Relaxed surfaces of In4Mo5Nb7O24 (Pm)

Miller indices refer to the conventional cell with roughly a = 10.0 Å, b = 6.9 Å, c = 10.0 Å, beta = 120.0°. A slab's termination, or an adsorbate's site, needn't be the most stable one. Unless it was free, the lattice is the bulk crystal's, which may come from another functional.

A (010) slab (8 In, 10 Mo, 14 Nb and 48 O atoms), relaxed in r2SCAN with the first 28 atoms held:
80
Lattice="10.0133 0 0 -5.0114 8.6701 0 0 0 28.6492" pbc="T T F"
O 1.666 0.029 12.083
O 6.71 0.027 12.077
O -0.81 1.426 12.078
O 4.222 1.448 12.079
O 1.677 2.888 12.079
O 6.689 2.894 12.08
O -0.841 4.352 12.081
O 4.165 4.37 12.079
O -3.308 5.794 12.081
O 1.708 5.785 12.081
O -0.811 7.234 12.081
O 4.169 7.256 12.078
In 0.04 0.069 14.325
In 5.033 0.077 14.325
In -2.443 4.437 14.325
In 2.551 4.395 14.325
O 1.666 0.029 16.566
O 6.71 0.027 16.572
O -0.81 1.426 16.571
O 4.222 1.448 16.57
O 1.677 2.888 16.57
O 6.689 2.894 16.569
O -0.841 4.352 16.569
O 4.165 4.37 16.57
O -3.308 5.794 16.568
O 1.708 5.785 16.569
O -0.811 7.234 16.568
O 4.169 7.256 16.571
In 2.533 4.345 7.767
In -2.467 4.397 7.767
O 1.672 0.03 9.649
O 1.696 2.922 9.62
O 6.704 2.93 9.619
O -0.856 4.35 9.62
O 4.151 4.372 9.623
O -3.292 5.766 9.617
O 1.721 5.755 9.616
O 6.713 0.028 9.651
O -0.821 1.438 9.657
O 4.215 1.469 9.657
O -0.821 7.21 9.652
O 4.157 7.241 9.654
Nb 3.36 0.01 10.839
Mo 0.838 1.443 10.845
Mo 5.878 1.455 10.845
Nb 0.866 7.238 10.84
Nb -4.172 7.254 10.84
Mo 8.356 0.011 10.85
Nb -1.653 2.872 10.872
Nb 3.365 2.888 10.875
Nb 0.837 4.336 10.873
Nb 5.848 4.357 10.874
Mo -1.642 5.805 10.872
Mo 3.355 5.822 10.869
Nb 3.362 0.007 17.775
Mo 8.364 0.011 17.785
Mo 0.848 1.456 17.779
Mo 5.886 1.461 17.778
Nb -1.663 2.888 17.807
Nb 3.348 2.9 17.809
Nb 0.833 4.338 17.81
Nb 5.843 4.357 17.81
Mo -1.657 5.795 17.804
Mo 3.348 5.807 17.803
Nb -4.159 7.237 17.776
Nb 0.877 7.229 17.775
O 1.652 0.028 19.033
O 6.693 0.025 19.022
O -0.796 1.403 19.032
O 4.237 1.419 19.031
O 1.665 2.865 18.996
O 6.679 2.871 18.998
O -0.841 4.354 18.998
O 4.164 4.368 18.996
O -3.318 5.813 18.995
O 1.701 5.805 18.995
O -0.793 7.268 19.032
O 4.186 7.282 19.029
In 0.047 0.031 20.889
In 5.013 0.022 20.883

A (010) slab (8 In, 10 Mo, 14 Nb and 48 O atoms), relaxed in r2SCAN with the first 28 atoms held:
80
Lattice="10.0133 0 0 -5.0114 8.6701 0 0 0 26.408" pbc="T T F"
Nb 3.363 0.008 10.857
Mo 8.362 0.011 10.857
Mo 0.843 1.449 10.857
Mo 5.88 1.458 10.857
Nb -1.659 2.883 10.857
Nb 3.355 2.897 10.857
Nb 0.838 4.337 10.857
Nb 5.848 4.356 10.857
Mo -1.652 5.798 10.857
Mo 3.35 5.812 10.857
Nb -4.166 7.247 10.857
Nb 0.87 7.236 10.857
O 1.666 0.029 12.083
O 6.71 0.027 12.077
O -0.81 1.426 12.078
O 4.222 1.448 12.079
O 1.677 2.888 12.079
O 6.689 2.894 12.08
O -0.841 4.352 12.081
O 4.165 4.37 12.079
O -3.308 5.794 12.081
O 1.708 5.785 12.081
O -0.811 7.234 12.081
O 4.169 7.256 12.078
In 0.04 0.069 14.325
In 5.033 0.077 14.325
In -2.443 4.437 14.325
In 2.551 4.395 14.325
In 0.045 0.033 7.798
In 5.013 0.03 7.807
In -2.477 4.386 7.812
In 2.527 4.358 7.811
O 1.647 0.026 9.584
O 6.694 0.024 9.598
O -0.806 1.408 9.596
O 4.23 1.431 9.589
O 1.69 2.91 9.589
O 6.702 2.918 9.587
O -0.861 4.345 9.588
O 4.146 4.369 9.59
O -3.305 5.78 9.587
O 1.714 5.769 9.587
O -0.793 7.259 9.586
O 4.181 7.281 9.596
O 1.673 0.042 16.495
O 6.707 0.044 16.494
O -0.799 1.442 16.493
O 4.232 1.462 16.502
O 1.686 2.907 16.504
O 6.698 2.917 16.502
O -0.839 4.379 16.504
O 4.167 4.39 16.504
O -3.289 5.804 16.503
O 1.718 5.796 16.499
O -0.808 7.248 16.502
O 4.18 7.269 16.493
Nb 3.37 0.024 17.744
Mo 8.366 0.026 17.715
Mo 0.849 1.458 17.721
Mo 5.894 1.476 17.721
Nb -1.651 2.883 17.74
Nb 3.364 2.905 17.744
Nb 0.84 4.344 17.746
Nb 5.845 4.374 17.746
Mo -1.643 5.818 17.726
Mo 3.355 5.836 17.721
Nb -4.166 7.268 17.739
Nb 0.885 7.25 17.738
O 1.679 0.048 18.911
O 6.721 0.05 18.903
O -0.802 1.44 18.904
O 4.236 1.469 18.906
O 1.678 2.892 18.91
O 6.692 2.899 18.911
O -0.835 4.386 18.907
O 4.172 4.396 18.907
O -3.285 5.812 18.908
O 1.722 5.807 18.909
O -0.816 7.23 18.909
O 4.162 7.263 18.905

A (010) slab (16 In, 20 Mo, 28 Nb and 96 O atoms), relaxed in r2SCAN:
160
Lattice="10.0095 0 0 0.0019 17.3468 0 0 0 28.6492" pbc="T T F"
In 2.676 4.344 7.747
In 2.649 12.988 7.746
In 9.948 8.654 7.774
In 9.971 17.331 7.755
O 8.413 0.014 9.605
O 0.823 1.403 9.626
O 5.87 1.423 9.61
O 3.329 2.935 9.596
O 8.405 2.863 9.639
O 0.887 4.33 9.618
O 5.83 4.319 9.632
O 3.345 5.735 9.602
O 5.872 7.235 9.622
O 0.852 7.271 9.639
O 3.335 8.691 9.643
O 8.398 8.662 9.62
O 0.848 10.064 9.636
O 5.835 10.09 9.625
O 3.355 11.571 9.612
O 8.379 11.555 9.647
O 0.899 12.987 9.613
O 5.82 12.996 9.625
O 3.344 14.383 9.593
O 8.396 14.454 9.64
O 0.846 15.937 9.62
O 5.872 15.915 9.611
O 3.303 17.34 9.625
O 8.398 5.763 9.654
Mo 6.698 0.002 10.804
Nb 4.181 1.434 10.8
Nb 6.703 2.861 10.81
Mo 9.213 4.31 10.835
Nb 6.693 5.765 10.816
Nb 4.202 7.237 10.815
Mo 6.674 8.666 10.819
Mo 4.194 10.104 10.826
Nb 6.669 11.55 10.812
Mo 9.208 13.002 10.831
Nb 6.697 14.461 10.803
Nb 4.191 15.897 10.798
Mo 9.192 1.445 10.866
Nb 1.672 2.875 10.869
Mo 4.203 4.328 10.861
Nb 1.693 5.787 10.875
Nb 9.19 7.203 10.893
Mo 1.719 8.677 10.882
Nb 9.177 10.127 10.889
Nb 1.697 11.534 10.874
Mo 4.205 12.981 10.858
Nb 1.691 14.441 10.864
Nb 9.197 15.895 10.876
Mo 1.687 17.342 10.868
O 5.861 1.405 12.041
O 5.838 10.087 12.048
O 3.38 14.433 12.049
O 5.864 15.926 12.037
O 8.343 0.017 12.058
O 0.832 1.415 12.083
O 3.364 2.885 12.054
O 8.371 2.888 12.064
O 0.842 4.323 12.075
O 5.875 4.314 12.062
O 8.358 5.721 12.081
O 3.38 5.774 12.061
O 0.871 7.248 12.093
O 5.862 7.247 12.055
O 3.393 8.685 12.071
O 8.318 8.664 12.071
O 0.866 10.09 12.095
O 3.389 11.539 12.063
O 8.341 11.599 12.077
O 0.851 12.995 12.072
O 5.865 13.004 12.056
O 8.358 14.42 12.071
O 0.864 15.916 12.086
O 3.371 17.337 12.056
In 7.577 4.35 14.204
In 5.101 8.675 14.232
In 7.616 13.012 14.188
In 5.097 17.334 14.171
In 0.095 0.002 14.417
In 2.574 13.023 14.445
In 2.61 4.339 14.461
In 0.092 8.661 14.478
O 8.397 0.012 16.578
O 0.832 1.413 16.601
O 5.87 1.416 16.554
O 3.335 2.925 16.572
O 8.393 2.866 16.586
O 0.86 4.331 16.593
O 5.855 4.322 16.577
O 3.352 5.746 16.578
O 8.384 5.76 16.6
O 5.868 7.242 16.563
O 0.858 7.253 16.613
O 3.339 8.69 16.591
O 8.374 8.664 16.593
O 0.858 10.078 16.608
O 5.837 10.089 16.566
O 3.367 11.561 16.585
O 8.37 11.558 16.595
O 0.871 12.988 16.587
O 5.848 12.996 16.574
O 3.354 14.394 16.568
O 8.386 14.447 16.588
O 0.859 15.921 16.595
O 5.877 15.921 16.556
O 3.315 17.338 16.578
Mo 6.722 0.004 17.767
Mo 9.198 1.431 17.823
Nb 4.171 1.454 17.76
Nb 1.663 2.877 17.837
Nb 6.701 2.861 17.775
Mo 4.202 4.328 17.818
Mo 9.209 4.308 17.791
Nb 1.691 5.788 17.846
Nb 6.694 5.768 17.785
Nb 4.192 7.222 17.773
Mo 1.694 8.676 17.845
Mo 6.691 8.669 17.781
Mo 4.189 10.119 17.783
Nb 9.187 10.107 17.849
Nb 1.7 11.534 17.839
Nb 6.677 11.549 17.781
Mo 4.209 12.983 17.814
Mo 9.208 13.001 17.788
Nb 1.689 14.438 17.833
Nb 6.699 14.461 17.774
Nb 4.186 15.877 17.756
Nb 9.208 15.91 17.834
Mo 1.67 17.34 17.831
Nb 9.195 7.223 17.851
O 8.339 0.017 19.006
O 0.829 1.416 19.024
O 5.852 1.39 19.013
O 3.374 2.882 19.002
O 8.359 2.898 19.037
O 0.815 4.323 19.024
O 5.902 4.314 19.037
O 3.39 5.78 19.01
O 0.867 7.241 19.038
O 5.849 7.263 19.03
O 3.409 8.688 19.044
O 8.307 8.666 19.024
O 0.867 10.097 19.039
O 5.828 10.077 19.023
O 3.402 11.537 19.01
O 0.827 12.993 19.017
O 5.892 13.004 19.031
O 3.394 14.436 18.995
O 8.351 14.408 19.047
O 0.868 15.909 19.027
O 5.858 15.944 19.01
O 3.395 17.335 19.029
O 8.348 5.709 19.056
O 8.335 11.608 19.053
In 7.653 4.315 20.903
In 4.965 8.658 20.894
In 7.681 13.018 20.902
In 4.944 17.328 20.875
